Relaxed structures from a DFT study of Ag at the Σ7 (321)[-111] symmetric tilt grain boundary in bcc Mo

They can include metastable forms and reference structures, such as a clean host or a free molecule. Learned potentials proposed many of the starting structures, and made any amorphous part.

A periodic cell (AgMo149), relaxed in r2SCAN with the first 20 atoms held:
150
Lattice="7.2764 6.8065 0 -6.3669 6.8065 0 0 0 25.7458" pbc="T T T"
Mo -0.894 1.156 0.536
Mo -4.533 7.961 0.536
Mo -1.804 7.962 0.536
Mo 0.925 7.962 0.536
Mo 3.654 7.962 0.536
Mo -1.869 3.673 0.943
Mo 0.859 3.672 0.943
Mo 3.588 3.673 0.943
Mo -0.05 10.479 0.943
Mo 2.678 10.479 0.943
Mo 0.036 1.312 23.963
Mo -3.602 8.119 23.963
Mo -0.873 8.119 23.963
Mo 1.855 8.119 23.963
Mo 4.584 8.119 23.963
Mo -2.767 5.698 24.999
Mo -0.039 5.698 24.999
Mo 2.69 5.698 24.999
Mo 5.419 5.698 24.999
Mo 1.78 12.504 24.999
Mo -5.473 5.991 2.041
Mo -2.745 5.992 2.041
Mo -0.016 5.991 2.041
Mo 2.714 5.991 2.04
Mo 5.442 5.992 2.042
Mo -0.018 1.675 2.897
Mo -3.656 8.481 2.897
Mo -0.928 8.481 2.896
Mo 1.801 8.48 2.897
Mo 4.529 8.48 2.897
Mo -3.648 4.059 3.633
Mo -0.92 4.06 3.633
Mo 1.809 4.059 3.634
Mo -1.829 10.866 3.634
Mo 0.9 10.867 3.635
Mo -4.576 6.49 4.536
Mo -1.848 6.489 4.536
Mo 0.881 6.49 4.535
Mo 3.61 6.49 4.535
Mo 6.339 6.49 4.536
Mo -1.847 2.122 5.37
Mo 0.883 2.122 5.369
Mo -2.756 8.928 5.369
Mo -0.027 8.928 5.368
Mo 2.702 8.929 5.37
Mo -2.746 4.537 6.19
Mo -0.018 4.537 6.191
Mo 2.711 4.537 6.188
Mo -0.927 11.346 6.188
Mo 1.802 11.344 6.189
Mo -0.021 0.173 7.048
Mo -3.658 6.976 7.048
Mo -0.93 6.975 7.044
Mo 1.798 6.977 7.044
Mo 4.526 6.978 7.047
Mo -0.93 2.593 7.911
Mo 1.799 2.594 7.911
Mo -1.838 9.401 7.906
Mo 0.885 9.403 7.908
Mo 3.615 9.4 7.912
Mo -4.565 5.004 8.701
Mo -1.836 5.002 8.702
Mo 0.894 5.005 8.704
Mo 3.62 5.011 8.697
Mo -0.015 11.816 8.701
Mo -5.466 7.463 9.564
Mo -2.733 7.455 9.557
Mo -0.007 7.457 9.552
Mo 2.711 7.469 9.561
Mo 5.444 7.466 9.563
Mo -2.736 3.039 10.512
Mo -0.013 3.039 10.502
Mo 2.729 3.039 10.484
Mo 1.807 9.848 10.505
Mo -0.915 9.853 10.489
Mo -3.685 5.436 11.109
Mo -0.95 5.436 11.112
Mo 1.775 5.443 11.118
Mo 4.49 5.452 11.097
Mo 0.868 12.258 11.105
Mo -0.894 1.086 12.114
Mo -4.537 7.903 12.095
Mo -1.803 7.85 12.058
Mo 0.905 7.926 12.11
Mo 3.643 7.899 12.112
Mo -2.762 5.72 13.428
Mo -0.04 5.733 13.435
Mo 5.427 5.667 13.423
Mo 2.684 5.811 13.436
Mo 1.789 12.528 13.424
Ag -2.743 10.009 13.517
Mo -1.782 3.166 13.787
Mo 0.784 3.231 13.795
Mo 0.138 9.956 13.832
Mo 2.737 9.999 13.781
Mo 6.364 7.642 14.914
Mo -4.529 7.716 14.875
Mo -1.8 7.677 14.926
Mo 0.925 7.665 14.944
Mo 3.651 7.67 14.926
Mo 4.547 5.145 15.776
Mo -3.63 5.161 15.768
Mo -0.909 5.16 15.778
Mo 1.83 5.158 15.786
Mo 0.929 11.963 15.775
Mo 0 2.77 16.504
Mo 2.743 2.768 16.525
Mo -0.898 9.579 16.535
Mo 1.832 9.576 16.527
Mo 4.554 9.578 16.51
Mo -5.434 7.139 17.398
Mo -2.704 7.14 17.404
Mo 0.023 7.133 17.424
Mo 2.754 7.135 17.422
Mo 5.483 7.132 17.411
Mo -1.802 4.69 18.247
Mo 0.927 4.692 18.246
Mo 3.662 4.691 18.258
Mo 0.024 11.498 18.25
Mo 2.751 11.501 18.25
Mo -0.898 2.269 19.064
Mo 1.83 2.269 19.06
Mo -1.805 9.075 19.071
Mo 0.922 9.074 19.071
Mo 3.653 9.072 19.069
Mo -3.624 6.63 19.918
Mo -0.896 6.625 19.928
Mo 1.833 6.626 19.93
Mo 4.565 6.626 19.925
Mo 0.926 13.438 19.922
Mo -2.713 4.194 20.792
Mo 0.016 4.189 20.792
Mo 2.744 4.192 20.791
Mo -0.891 11 20.796
Mo 1.837 11 20.792
Mo 0.916 1.779 21.575
Mo -2.725 8.588 21.573
Mo 0.007 8.587 21.576
Mo 2.737 8.587 21.577
Mo 5.465 8.587 21.574
Mo -4.545 6.113 22.435
Mo -1.818 6.112 22.433
Mo 0.913 6.112 22.437
Mo 3.641 6.112 22.436
Mo 6.37 6.112 22.437
Mo -0.917 3.731 23.403
Mo 1.812 3.731 23.405
Mo -1.827 10.538 23.404
Mo 0.903 10.538 23.406
Mo 3.631 10.538 23.406

A periodic cell (AgMo149), relaxed in r2SCAN with the first 20 atoms held:
150
Lattice="7.2764 6.8065 0 -6.3669 6.8065 0 0 0 25.7458" pbc="T T T"
Mo -0.894 1.156 0.536
Mo -4.533 7.961 0.536
Mo -1.804 7.962 0.536
Mo 0.925 7.962 0.536
Mo 3.654 7.962 0.536
Mo -1.869 3.673 0.943
Mo 0.859 3.672 0.943
Mo 3.588 3.673 0.943
Mo -0.05 10.479 0.943
Mo 2.678 10.479 0.943
Mo 0.036 1.312 23.963
Mo -3.602 8.119 23.963
Mo -0.873 8.119 23.963
Mo 1.855 8.119 23.963
Mo 4.584 8.119 23.963
Mo -2.767 5.698 24.999
Mo -0.039 5.698 24.999
Mo 2.69 5.698 24.999
Mo 5.419 5.698 24.999
Mo 1.78 12.504 24.999
Mo -5.469 5.997 2.043
Mo -2.739 5.995 2.039
Mo -0.013 5.995 2.043
Mo 2.716 5.996 2.042
Mo 5.444 5.996 2.042
Mo -0.016 1.683 2.896
Mo -3.654 8.488 2.897
Mo -0.927 8.486 2.897
Mo 1.803 8.487 2.896
Mo 4.532 8.488 2.895
Mo -3.643 4.067 3.633
Mo -0.914 4.067 3.637
Mo 1.815 4.066 3.635
Mo -1.824 10.872 3.634
Mo 0.903 10.872 3.634
Mo -4.569 6.498 4.532
Mo -1.842 6.499 4.538
Mo 0.887 6.5 4.536
Mo 3.613 6.5 4.538
Mo 6.343 6.501 4.533
Mo -1.84 2.135 5.369
Mo 0.89 2.13 5.374
Mo -2.75 8.939 5.377
Mo -0.02 8.939 5.37
Mo 2.71 8.939 5.366
Mo -2.737 4.552 6.194
Mo -0.007 4.552 6.193
Mo 2.716 4.55 6.188
Mo -0.92 11.357 6.188
Mo 1.81 11.36 6.186
Mo -0.011 0.189 7.047
Mo -3.65 6.991 7.046
Mo 4.534 6.993 7.043
Mo -0.916 6.99 7.053
Mo 1.799 6.993 7.057
Mo -0.92 2.615 7.915
Mo 1.807 2.615 7.922
Mo -1.834 9.419 7.913
Mo 0.906 9.412 7.902
Mo 3.625 9.416 7.909
Mo -4.558 5.017 8.695
Mo -1.824 5.021 8.699
Mo 0.913 5.019 8.714
Mo 3.627 5.028 8.695
Mo -0.005 11.84 8.684
Mo -2.748 7.482 9.542
Mo -5.462 7.488 9.565
Mo -0.018 7.49 9.591
Mo 2.733 7.48 9.557
Mo 5.454 7.489 9.56
Mo -0.862 9.92 10.416
Mo -2.73 3.061 10.512
Mo 0.002 3.066 10.509
Mo 1.838 9.884 10.511
Mo 2.747 3.034 10.556
Mo -0.954 5.445 11.087
Mo -3.676 5.486 11.095
Mo 1.789 5.463 11.104
Mo 4.514 5.461 11.1
Mo 0.875 12.281 11.088
Mo -0.874 1.113 12.12
Mo -4.595 7.89 12.123
Mo 1.067 7.944 12.116
Mo 3.685 7.919 12.125
Ag -1.737 8.019 12.162
Mo -2.774 5.665 13.427
Mo -0.027 5.731 13.405
Mo 2.708 5.684 13.43
Mo 5.452 5.683 13.415
Mo 1.789 12.472 13.415
Mo -1.775 3.183 13.799
Mo 0.935 3.186 13.806
Mo 0.058 9.96 13.797
Mo 2.761 9.973 13.827
Mo -2.756 10.034 13.872
Mo -4.55 7.636 14.924
Mo 0.918 7.646 14.926
Mo 3.65 7.648 14.924
Mo 6.369 7.643 14.913
Mo -1.822 7.656 14.914
Mo -3.624 5.141 15.765
Mo -0.899 5.146 15.766
Mo 1.814 5.15 15.778
Mo 4.555 5.14 15.774
Mo 0.917 11.939 15.777
Mo -0.004 2.756 16.507
Mo 2.717 2.761 16.5
Mo -0.916 9.555 16.518
Mo 1.816 9.56 16.515
Mo 4.548 9.562 16.516
Mo -5.442 7.12 17.412
Mo -2.719 7.121 17.412
Mo 0.009 7.124 17.41
Mo 2.745 7.12 17.416
Mo 5.477 7.121 17.413
Mo -1.805 4.676 18.245
Mo 3.65 4.68 18.249
Mo 0.92 4.676 18.253
Mo 0.012 11.481 18.25
Mo 2.742 11.483 18.253
Mo -0.904 2.254 19.067
Mo 1.821 2.254 19.067
Mo -1.818 9.062 19.064
Mo 0.914 9.061 19.069
Mo 3.643 9.062 19.067
Mo -3.629 6.616 19.924
Mo -0.903 6.617 19.924
Mo 1.827 6.618 19.924
Mo 4.557 6.615 19.926
Mo 0.918 13.422 19.927
Mo -2.717 4.185 20.794
Mo 0.01 4.186 20.794
Mo 2.74 4.184 20.793
Mo -0.899 10.99 20.794
Mo 1.831 10.991 20.791
Mo 0.913 1.773 21.573
Mo -2.726 8.58 21.576
Mo 0.002 8.58 21.574
Mo 2.731 8.579 21.574
Mo 5.461 8.58 21.574
Mo -4.548 6.107 22.436
Mo -1.82 6.107 22.435
Mo 0.908 6.107 22.437
Mo 3.637 6.107 22.437
Mo 6.367 6.107 22.436
Mo -0.919 3.729 23.406
Mo 1.81 3.729 23.407
Mo -1.828 10.535 23.406
Mo 0.901 10.535 23.409
Mo 3.629 10.536 23.404

A periodic cell (AgMo149), relaxed in r2SCAN with the first 20 atoms held:
150
Lattice="7.2764 6.8065 0 -6.3669 6.8065 0 0 0 25.7458" pbc="T T T"
Mo -0.894 1.156 0.536
Mo -4.533 7.961 0.536
Mo -1.804 7.962 0.536
Mo 0.925 7.962 0.536
Mo 3.654 7.962 0.536
Mo -1.869 3.673 0.943
Mo 0.859 3.672 0.943
Mo 3.588 3.673 0.943
Mo -0.05 10.479 0.943
Mo 2.678 10.479 0.943
Mo 0.036 1.312 23.963
Mo -3.602 8.119 23.963
Mo -0.873 8.119 23.963
Mo 1.855 8.119 23.963
Mo 4.584 8.119 23.963
Mo -2.767 5.698 24.999
Mo -0.039 5.698 24.999
Mo 2.69 5.698 24.999
Mo 5.419 5.698 24.999
Mo 1.78 12.504 24.999
Mo -5.474 6.002 2.045
Mo -2.746 6.002 2.044
Mo -0.017 6.003 2.044
Mo 2.713 6.003 2.043
Mo 5.441 6.002 2.044
Mo -0.022 1.692 2.897
Mo -3.659 8.499 2.895
Mo -0.931 8.499 2.897
Mo 1.798 8.499 2.896
Mo 4.526 8.499 2.897
Mo -3.65 4.078 3.636
Mo -0.921 4.078 3.636
Mo 1.809 4.078 3.634
Mo -1.83 10.885 3.635
Mo 0.898 10.884 3.636
Mo -4.581 6.513 4.536
Mo -1.851 6.515 4.535
Mo 0.878 6.514 4.534
Mo 3.606 6.515 4.537
Mo 6.335 6.514 4.537
Mo -1.851 2.149 5.373
Mo 0.879 2.148 5.37
Mo -2.759 8.956 5.373
Mo -0.028 8.958 5.373
Mo 2.697 8.957 5.375
Mo -2.754 4.569 6.188
Mo -0.02 4.569 6.186
Mo 2.711 4.569 6.187
Mo -0.931 11.376 6.188
Mo 1.795 11.377 6.194
Mo -3.663 7.011 7.046
Mo -0.933 7.011 7.045
Mo 1.797 7.016 7.049
Mo -0.028 0.206 7.051
Mo 4.523 7.011 7.051
Mo -0.938 2.635 7.916
Mo 1.792 2.634 7.912
Mo -1.843 9.445 7.917
Mo 0.878 9.443 7.923
Mo 3.608 9.438 7.924
Mo -4.569 5.044 8.697
Mo -1.833 5.049 8.689
Mo 0.889 5.043 8.673
Mo 3.623 5.044 8.703
Mo -0.029 11.849 8.714
Mo -5.476 7.511 9.557
Mo -2.743 7.522 9.55
Mo -0.017 7.525 9.562
Mo 2.7 7.507 9.565
Mo 5.436 7.508 9.568
Mo -2.736 3.082 10.527
Mo -0.014 3.081 10.527
Mo 2.715 3.085 10.506
Mo -0.92 9.897 10.559
Mo 1.812 9.89 10.551
Mo 1.713 5.512 11.037
Mo -3.674 5.501 11.081
Mo -0.966 5.499 11.074
Mo 4.462 5.512 11.105
Mo 0.862 12.315 11.092
Mo -0.866 1.135 12.124
Mo -4.531 7.923 12.103
Mo -1.788 7.921 12.126
Mo 0.965 7.904 12.145
Mo 3.725 7.958 12.166
Mo -0.061 5.643 13.403
Ag 2.744 5.599 13.409
Mo 5.516 5.646 13.389
Mo -2.764 5.671 13.409
Mo 1.839 12.462 13.403
Mo -2.593 9.861 13.743
Mo -1.738 3.156 13.826
Mo 0.978 3.179 13.823
Mo 0.073 9.933 13.821
Mo 2.796 9.945 13.834
Mo -4.531 7.633 14.915
Mo -1.792 7.612 14.92
Mo 0.956 7.587 14.902
Mo 6.397 7.625 14.911
Mo 3.707 7.66 14.913
Mo 4.54 5.134 15.724
Mo -3.611 5.12 15.773
Mo -0.897 5.113 15.779
Mo 1.803 5.114 15.818
Mo 0.93 11.924 15.761
Mo 0.001 2.728 16.512
Mo 2.737 2.743 16.514
Mo -0.892 9.535 16.494
Mo 1.829 9.54 16.511
Mo 4.554 9.536 16.527
Mo -5.43 7.1 17.41
Mo -2.706 7.11 17.415
Mo 0.027 7.11 17.408
Mo 2.755 7.096 17.413
Mo 5.488 7.095 17.407
Mo 3.669 4.659 18.242
Mo 0.014 11.468 18.23
Mo 2.75 11.467 18.247
Mo -1.793 4.664 18.251
Mo 0.929 4.656 18.271
Mo -0.898 2.24 19.066
Mo 1.832 2.242 19.065
Mo 0.92 9.046 19.064
Mo 3.651 9.043 19.061
Mo -1.804 9.05 19.063
Mo -3.623 6.605 19.923
Mo -0.895 6.602 19.924
Mo 1.838 6.605 19.92
Mo 4.567 6.601 19.922
Mo 0.926 13.409 19.921
Mo -2.715 4.174 20.795
Mo 0.017 4.174 20.796
Mo 2.748 4.174 20.793
Mo -0.892 10.98 20.792
Mo 1.833 10.982 20.789
Mo 0.917 1.763 21.575
Mo -2.721 8.571 21.571
Mo 0.009 8.57 21.572
Mo 2.736 8.57 21.573
Mo 5.465 8.569 21.573
Mo -4.546 6.101 22.437
Mo -1.818 6.101 22.437
Mo 0.912 6.102 22.437
Mo 3.639 6.101 22.435
Mo 6.369 6.101 22.436
Mo -0.914 3.725 23.407
Mo 1.815 3.726 23.408
Mo -1.825 10.532 23.406
Mo 0.902 10.532 23.406
Mo 3.631 10.531 23.404

A periodic cell (AgMo149), relaxed in r2SCAN with the first 20 atoms held:
150
Lattice="7.2764 6.8065 0 -6.3669 6.8065 0 0 0 25.7458" pbc="T T T"
Mo -0.894 1.156 0.536
Mo -4.533 7.961 0.536
Mo -1.804 7.962 0.536
Mo 0.925 7.962 0.536
Mo 3.654 7.962 0.536
Mo -1.869 3.673 0.943
Mo 0.859 3.672 0.943
Mo 3.588 3.673 0.943
Mo -0.05 10.479 0.943
Mo 2.678 10.479 0.943
Mo 0.036 1.312 23.963
Mo -3.602 8.119 23.963
Mo -0.873 8.119 23.963
Mo 1.855 8.119 23.963
Mo 4.584 8.119 23.963
Mo -2.767 5.698 24.999
Mo -0.039 5.698 24.999
Mo 2.69 5.698 24.999
Mo 5.419 5.698 24.999
Mo 1.78 12.504 24.999
Mo -5.475 5.988 2.044
Mo -2.746 5.989 2.043
Mo -0.018 5.989 2.043
Mo 2.711 5.989 2.044
Mo 5.439 5.988 2.042
Mo -0.021 1.668 2.899
Mo -3.659 8.475 2.9
Mo -0.929 8.474 2.899
Mo 1.799 8.474 2.901
Mo 4.526 8.475 2.9
Mo -3.65 4.053 3.637
Mo -0.922 4.052 3.634
Mo 1.806 4.053 3.636
Mo -1.832 10.859 3.637
Mo 0.897 10.86 3.634
Mo -4.58 6.481 4.539
Mo -1.85 6.481 4.54
Mo 0.877 6.48 4.54
Mo 3.605 6.481 4.54
Mo 6.334 6.481 4.538
Mo -1.853 2.112 5.373
Mo 0.879 2.112 5.374
Mo -2.758 8.918 5.371
Mo -0.031 8.918 5.373
Mo 2.696 8.918 5.374
Mo -2.749 4.526 6.193
Mo -0.024 4.528 6.197
Mo 2.705 4.526 6.195
Mo -0.935 11.332 6.192
Mo 1.795 11.332 6.193
Mo -0.031 0.155 7.044
Mo -3.663 6.961 7.047
Mo 4.516 6.965 7.05
Mo -0.935 6.962 7.055
Mo 1.792 6.963 7.055
Mo -0.938 2.58 7.912
Mo 1.791 2.578 7.909
Mo -1.847 9.384 7.916
Mo 0.879 9.385 7.915
Mo 3.605 9.389 7.914
Mo -4.572 4.993 8.698
Mo -1.838 4.991 8.718
Mo 0.887 4.993 8.717
Mo 3.607 4.994 8.715
Mo -0.034 11.8 8.702
Mo -5.479 7.442 9.553
Mo -2.744 7.439 9.56
Mo -0.014 7.437 9.575
Mo 2.706 7.444 9.573
Mo 5.431 7.454 9.559
Mo -2.75 3.036 10.506
Mo -0.028 3.03 10.498
Mo 2.692 3.025 10.496
Mo -0.938 9.836 10.509
Mo 1.791 9.845 10.508
Mo -3.683 5.431 11.117
Mo -0.942 5.424 11.145
Mo 4.484 5.429 11.12
Mo 0.851 12.238 11.093
Mo 1.768 5.404 11.165
Mo -0.905 1.087 12.1
Mo -4.561 7.866 12.066
Mo -1.819 7.907 12.084
Mo 0.925 7.92 12.111
Mo 3.653 7.909 12.105
Mo -2.782 10.135 13.326
Mo -2.808 5.684 13.428
Mo 5.441 5.715 13.433
Mo 1.761 12.492 13.42
Mo -0.067 5.823 13.479
Mo 2.681 5.797 13.468
Mo -1.782 3.223 13.733
Mo 0.924 3.238 13.665
Mo 0.016 9.968 13.804
Mo 2.747 9.987 13.761
Ag -1.794 7.832 14.83
Mo -4.595 7.681 14.858
Mo 3.684 7.708 14.929
Mo 6.387 7.703 14.904
Mo 1 7.716 14.97
Mo -3.624 5.185 15.775
Mo -0.907 5.168 15.776
Mo 1.837 5.173 15.78
Mo 4.565 5.166 15.773
Mo 0.927 11.984 15.777
Mo 2.763 2.767 16.443
Mo 0.017 2.797 16.49
Mo 1.847 9.609 16.533
Mo 4.554 9.601 16.508
Mo -0.859 9.64 16.57
Mo 2.768 7.148 17.425
Mo -5.426 7.161 17.389
Mo -2.716 7.155 17.431
Mo 0.008 7.161 17.395
Mo 5.495 7.158 17.411
Mo -1.795 4.704 18.249
Mo 0.944 4.698 18.23
Mo 3.663 4.709 18.246
Mo 0.031 11.53 18.261
Mo 2.751 11.514 18.25
Mo 1.836 2.288 19.049
Mo -0.89 2.289 19.056
Mo -1.803 9.092 19.062
Mo 0.934 9.086 19.077
Mo 3.66 9.087 19.072
Mo -3.617 6.643 19.918
Mo -0.887 6.637 19.922
Mo 1.83 6.642 19.914
Mo 4.569 6.641 19.926
Mo 0.934 13.455 19.92
Mo -2.708 4.205 20.786
Mo 0.022 4.202 20.786
Mo 2.746 4.201 20.786
Mo -0.889 11.01 20.79
Mo 1.841 11.013 20.792
Mo 0.92 1.786 21.567
Mo -2.722 8.597 21.565
Mo 0.009 8.596 21.573
Mo 2.741 8.595 21.577
Mo 5.469 8.598 21.575
Mo -4.543 6.118 22.436
Mo -1.814 6.12 22.429
Mo 0.915 6.116 22.433
Mo 3.641 6.119 22.431
Mo 6.371 6.119 22.436
Mo -0.915 3.735 23.397
Mo 1.814 3.734 23.402
Mo -1.826 10.541 23.402
Mo 0.902 10.541 23.402
Mo 3.632 10.543 23.404

A periodic cell (AgMo149), relaxed in r2SCAN with the first 20 atoms held:
150
Lattice="7.2764 6.8065 0 -6.3669 6.8065 0 0 0 25.7458" pbc="T T T"
Mo -0.894 1.156 0.536
Mo -4.533 7.961 0.536
Mo -1.804 7.962 0.536
Mo 0.925 7.962 0.536
Mo 3.654 7.962 0.536
Mo -1.869 3.673 0.943
Mo 0.859 3.672 0.943
Mo 3.588 3.673 0.943
Mo -0.05 10.479 0.943
Mo 2.678 10.479 0.943
Mo 0.036 1.312 23.963
Mo -3.602 8.119 23.963
Mo -0.873 8.119 23.963
Mo 1.855 8.119 23.963
Mo 4.584 8.119 23.963
Mo -2.767 5.698 24.999
Mo -0.039 5.698 24.999
Mo 2.69 5.698 24.999
Mo 5.419 5.698 24.999
Mo 1.78 12.504 24.999
Mo -5.481 6.003 2.045
Mo -2.753 6.003 2.045
Mo -0.025 6.003 2.041
Mo 2.707 6.005 2.042
Mo 5.433 6.003 2.045
Mo -0.029 1.692 2.897
Mo -3.668 8.497 2.897
Mo -0.938 8.501 2.897
Mo 1.791 8.501 2.898
Mo 4.521 8.502 2.896
Mo -3.659 4.082 3.639
Mo -0.931 4.081 3.633
Mo 1.798 4.079 3.626
Mo -1.837 10.887 3.634
Mo 0.892 10.887 3.636
Mo -4.589 6.516 4.538
Mo -1.862 6.517 4.536
Mo 0.868 6.518 4.537
Mo 3.597 6.519 4.537
Mo 6.327 6.516 4.539
Mo -1.86 2.151 5.378
Mo 0.867 2.154 5.375
Mo -2.771 8.961 5.374
Mo -0.043 8.965 5.372
Mo 2.688 8.962 5.373
Mo -2.764 4.575 6.194
Mo -0.031 4.576 6.183
Mo 2.696 4.572 6.166
Mo -0.937 11.379 6.187
Mo 1.774 11.383 6.208
Mo -0.95 7.028 7.048
Mo 1.776 7.034 7.043
Mo 4.512 7.018 7.045
Mo -0.034 0.202 7.051
Mo -3.678 7.015 7.052
Mo -0.953 2.635 7.913
Mo 1.77 2.633 7.919
Mo 0.879 9.446 7.926
Mo 3.595 9.449 7.921
Mo -1.859 9.452 7.919
Mo 3.554 5.032 8.612
Mo -1.848 5.05 8.695
Mo 0.866 5.044 8.674
Mo -4.59 5.055 8.713
Mo -0.065 11.869 8.743
Mo -5.472 7.537 9.572
Mo -2.763 7.536 9.561
Mo -0.032 7.529 9.557
Mo 2.724 7.503 9.566
Mo 5.461 7.556 9.551
Mo -2.752 3.102 10.527
Mo -0.005 3.098 10.535
Mo 1.803 9.904 10.54
Mo 2.724 3.128 10.554
Mo -0.876 9.838 10.554
Mo -3.677 5.514 11.088
Mo -0.986 5.51 11.083
Mo 1.679 5.519 11.056
Ag 4.408 5.488 11.066
Mo 0.864 12.312 11.131
Mo -0.896 1.124 12.116
Mo -4.521 7.935 12.131
Mo -1.788 7.928 12.13
Mo 0.958 7.921 12.13
Mo 3.657 7.975 12.134
Mo 2.756 5.638 13.36
Mo 5.52 5.608 13.428
Mo -2.741 5.669 13.412
Mo 0.004 5.666 13.401
Mo 1.846 12.477 13.424
Mo -1.752 3.146 13.814
Mo 0.967 3.129 13.811
Mo -2.676 9.938 13.839
Mo 0.066 9.949 13.815
Mo 2.808 9.946 13.827
Mo -4.514 7.616 14.928
Mo -1.78 7.614 14.923
Mo 0.956 7.601 14.912
Mo 3.673 7.602 14.904
Mo 6.396 7.6 14.907
Mo 1.859 5.119 15.743
Mo 4.594 5.118 15.74
Mo -3.598 5.116 15.78
Mo -0.874 5.114 15.765
Mo 0.953 11.921 15.782
Mo 0.024 2.732 16.51
Mo 2.756 2.734 16.515
Mo -0.879 9.535 16.512
Mo 1.843 9.532 16.51
Mo 4.574 9.532 16.508
Mo -5.417 7.102 17.413
Mo -2.686 7.1 17.414
Mo 0.046 7.095 17.409
Mo 2.776 7.092 17.401
Mo 5.499 7.097 17.407
Mo -1.779 4.656 18.246
Mo 0.947 4.656 18.241
Mo 3.672 4.657 18.243
Mo 0.034 11.464 18.245
Mo 2.768 11.462 18.249
Mo -0.884 2.239 19.064
Mo 1.844 2.238 19.066
Mo -1.792 9.045 19.065
Mo 0.938 9.042 19.062
Mo 3.664 9.043 19.062
Mo -3.61 6.602 19.924
Mo -0.881 6.602 19.922
Mo 1.846 6.602 19.922
Mo 4.575 6.602 19.922
Mo 0.936 13.408 19.924
Mo -2.703 4.173 20.792
Mo 0.027 4.173 20.792
Mo 2.755 4.173 20.787
Mo -0.883 10.979 20.791
Mo 1.845 10.979 20.792
Mo 0.924 1.764 21.573
Mo -2.713 8.57 21.573
Mo 0.015 8.569 21.573
Mo 2.743 8.569 21.572
Mo 5.471 8.569 21.572
Mo -4.539 6.101 22.436
Mo -1.81 6.101 22.437
Mo 0.918 6.101 22.435
Mo 3.646 6.1 22.435
Mo 6.375 6.101 22.436
Mo -0.911 3.725 23.407
Mo 1.816 3.726 23.409
Mo -1.822 10.532 23.404
Mo 0.907 10.532 23.407
Mo 3.637 10.531 23.408
